Relaxed structures: LiH2SeI

One point defect at a time was put into LiH2SeI: Li vacancy; H interstitial; Li interstitial. The perfect cell has 40 atoms. Its lattice was held, and the atoms relaxed.

LiH2SeI (Pmma), relaxed in r2SCAN:
{"group": "Pmma", "cell": {"a": 7.444, "b": 4.306, "c": 6.736}, "sites": [["H", "4k", 0.25, 0.2423, 0.4597], ["I", "2f", 0.25, 0.5, 0.8471], ["Li", "2a", 0, 0, 0], ["Se", "2e", 0.25, 0, 0.3054]]}

A neutral Li vacancy in LiH2SeI (Pmma), 40-atom cell, relaxed in r2SCAN:
{"group": "C2/m", "cell": {"a": 13.471, "b": 17.224, "c": 10.039, "beta": 132.14}, "sites": [["H", "8j", 0.0585, 0.06, 0.6881], ["H", "8j", 0.1029, 0.4393, 0.7483], ["H", "8j", 0.1121, 0.3068, 0.7508], ["H", "8j", 0.1123, 0.186, 0.7746], ["I", "8j", 0.2031, 0.3774, 0.2543], ["I", "8j", 0.2044, 0.1319, 0.2524], ["Li", "2b", 0, 0.5, 0], ["Li", "4f", 0.25, 0.25, 0.5], ["Li", "4g", 0, 0.2581, 0], ["Li", "4i", 0.2403, 0, 0.4636], ["Se", "4i", 0.0224, 0.5, 0.7417], ["Se", "4i", 0.0336, 0, 0.767], ["Se", "8j", 0.032, 0.2504, 0.7561]]}

A neutral Li vacancy in LiH2SeI (Pmma), 40-atom cell, relaxed in PBEsol:
{"group": "C2/m", "cell": {"a": 12.902, "b": 16.967, "c": 9.798, "beta": 131.18}, "sites": [["H", "8j", 0.0848, 0.061, 0.726], ["H", "8j", 0.107, 0.438, 0.7466], ["H", "8j", 0.1104, 0.1859, 0.757], ["H", "8j", 0.1133, 0.3097, 0.7458], ["I", "8j", 0.2063, 0.1307, 0.2523], ["I", "8j", 0.2072, 0.3773, 0.2554], ["Li", "2b", 0, 0.5, 0], ["Li", "4f", 0.25, 0.25, 0.5], ["Li", "4g", 0, 0.2545, 0], ["Li", "4i", 0.2386, 0, 0.4714], ["Se", "4i", 0.0213, 0.5, 0.7409], ["Se", "4i", 0.0399, 0, 0.7881], ["Se", "8j", 0.0284, 0.2507, 0.751]]}

A neutral H interstitial in LiH2SeI (Pmma), 40-atom cell, spin-polarized, relaxed in r2SCAN:
41
Lattice="-7.444 0 -6.7357 7.444 0 -6.7357 0 -8.6122 -6.7357" pbc="T T T"
Se 2.092 -8.563 -18.16
H 0.123 -6.142 -17.261
H 0.451 -6.12 -16.594
H -1.731 -7.554 -16.534
Se -1.739 -8.596 -15.494
I 1.997 -6.504 -14.332
Li 0.131 -4.372 -13.459
Li 0.063 -8.541 -13.363
Li 3.823 -8.588 -13.298
Li -3.416 -4.231 -13.336
I 5.587 -6.457 -12.497
I -1.767 -6.422 -12.439
I -1.706 -2.088 -12.408
Se 1.897 -4.231 -11.367
Se 1.918 -8.596 -11.333
H -5.156 -7.391 -10.565
H 1.929 -7.479 -10.372
H 1.754 -3.125 -10.41
H 1.862 -5.217 -10.267
H 2.357 -0.869 -10.303
H -1.812 -5.333 -9.855
H -1.761 -7.553 -9.814
H 5.34 -5.311 -9.77
H -1.8 -3.241 -9.849
H 5.466 -3.222 -9.83
H -1.721 -1.031 -9.795
Se -1.825 -4.29 -8.814
Se 5.556 -4.249 -8.777
I 1.901 -6.527 -7.804
I -5.531 -2.215 -7.812
I 1.942 -2.151 -7.641
Li -3.691 -4.297 -6.768
Li -3.686 -0.048 -6.811
Li -0.086 -4.384 -6.698
I -1.819 -2.144 -5.723
Se 1.951 -4.121 -5.109
H 1.92 -2.991 -4.172
H 1.899 -0.953 -3.479
H -1.713 -1.025 -3.158
Se -1.814 -0.022 -2.08
Li 0.122 -0.035 -0.17

A neutral H interstitial in LiH2SeI (Pmma), 40-atom cell, spin-polarized, relaxed in PBEsol:
41
Lattice="-7.3745 0 -6.4508 7.3745 0 -6.4508 0 -8.4834 -6.4508" pbc="T T T"
Se 2.018 -8.446 -17.362
H 0.158 -6.012 -16.615
H 2.1 -7.389 -16.309
H -1.714 -7.398 -15.912
H 0.489 -5.985 -15.923
Se -1.715 -8.452 -14.849
I 1.983 -6.395 -13.772
Li -7.248 -8.477 -12.916
Li 0.101 -4.261 -12.927
Li 3.788 -8.476 -12.804
Li 0.078 -8.408 -12.81
Li -3.455 -4.268 -12.843
I 5.523 -6.35 -11.93
I -1.753 -6.345 -11.871
I -1.711 -2.087 -11.867
Se 1.92 -8.473 -10.874
Se 1.893 -4.205 -10.918
H -5.452 -2.913 -10.323
H 1.929 -7.371 -9.857
H 1.844 -3.135 -9.875
H 2.089 -1.02 -9.856
H 1.899 -5.239 -9.83
H -1.814 -5.261 -9.5
H 5.441 -5.235 -9.489
H -1.798 -3.156 -9.506
H 5.51 -3.132 -9.482
H -1.706 -1.016 -9.472
H -1.78 -7.409 -9.431
Se -1.834 -4.206 -8.434
Se 5.553 -4.191 -8.422
I 1.914 -6.37 -7.473
I -5.471 -2.128 -7.474
I 1.918 -2.108 -7.378
Li -3.664 -4.2 -6.463
Li -3.617 -0.011 -6.495
Li -0.087 -4.27 -6.445
I -1.795 -2.09 -5.436
Se 1.917 -4.027 -4.862
H 1.889 -0.987 -3.295
H -1.728 -1.023 -3.036
Se -1.768 0 -1.938

A neutral Li interstitial in LiH2SeI (Pmma), 40-atom cell, spin-polarized, relaxed in r2SCAN:
41
Lattice="-7.444 0 -6.7357 7.444 0 -6.7357 0 -8.6122 -6.7357" pbc="T T T"
Se 1.88 -8.565 -18.25
H 0.842 -6.869 -17.528
H -1.867 -7.584 -16.632
Se -1.831 -8.592 -15.553
I 1.952 -6.459 -14.5
Li 0.02 -4.289 -13.488
Li 0.141 -0.27 -13.466
Li 3.792 -8.553 -13.388
Li 3.792 -4.366 -13.388
I 5.555 -6.459 -12.469
I -1.851 -2.188 -12.462
I -1.863 -6.459 -12.401
Se -5.564 -4.353 -11.514
Se 1.879 -4.264 -11.451
H -6.602 -6.049 -10.792
H 1.879 -3.164 -10.471
H 1.889 -7.651 -10.366
Li -4.472 -6.459 -10.444
H 1.889 -5.267 -10.366
H -5.639 -3.47 -10.334
H 1.805 -0.836 -10.334
H 5.577 -5.334 -9.896
H -1.773 -3.311 -9.889
H -1.43 -7.554 -9.766
H -1.43 -5.364 -9.766
H 5.664 -3.247 -9.817
H -1.78 -1.059 -9.817
Se -1.725 -4.299 -8.793
Se 5.613 -4.327 -8.817
I 1.907 -6.459 -7.854
I -5.512 -2.259 -7.892
I 1.932 -2.048 -7.892
Li 3.644 -4.213 -6.879
Li -3.8 -0.093 -6.879
Li 0.02 -0.017 -6.752
Li 0.141 -4.036 -6.731
I -1.851 -2.118 -5.726
Se 1.879 -0.043 -4.715
H 1.879 -1.143 -3.736
H -1.773 -0.995 -3.153
Se -1.725 -0.007 -2.057

A neutral Li interstitial in LiH2SeI (Pmma), 40-atom cell, spin-polarized, relaxed in PBEsol:
41
Lattice="-7.3745 0 -6.4508 7.3745 0 -6.4508 0 -8.4834 -6.4508" pbc="T T T"
Se 1.876 -8.474 -17.494
H 0.908 -6.79 -16.789
H -1.814 -7.438 -15.985
Se -1.793 -8.462 -14.884
I 1.942 -6.363 -13.861
Li 0.053 -4.209 -12.918
Li 0.117 -0.191 -12.92
Li 3.751 -8.438 -12.843
Li 3.751 -4.287 -12.843
I 5.558 -6.363 -11.906
I -1.826 -2.148 -11.897
I -1.864 -6.363 -11.849
Se -5.499 -4.251 -11.043
Se 1.872 -4.193 -10.961
H -6.466 -5.935 -10.338
Li -4.394 -6.363 -10.053
H 1.868 -7.501 -9.867
H 1.868 -5.224 -9.867
H 1.86 -3.105 -9.929
H -5.55 -3.399 -9.806
H 1.825 -0.842 -9.806
H 5.561 -5.287 -9.534
H -1.818 -3.21 -9.507
H 5.622 -3.189 -9.476
H -1.753 -1.053 -9.476
H -1.583 -7.435 -9.45
H -1.583 -5.29 -9.45
Se 5.582 -4.263 -8.433
Se -1.758 -4.23 -8.405
I -5.465 -2.217 -7.579
I 1.909 -2.025 -7.579
I 1.877 -6.363 -7.533
Li 3.648 -4.147 -6.571
Li -3.727 -0.094 -6.571
Li 0.117 -4.051 -6.469
Li 0.053 -0.032 -6.467
I -1.826 -2.094 -5.446
Se 1.872 -0.048 -4.51
H 1.86 -1.136 -3.479
H -1.818 -1.032 -3.057
Se -1.758 -0.012 -1.955
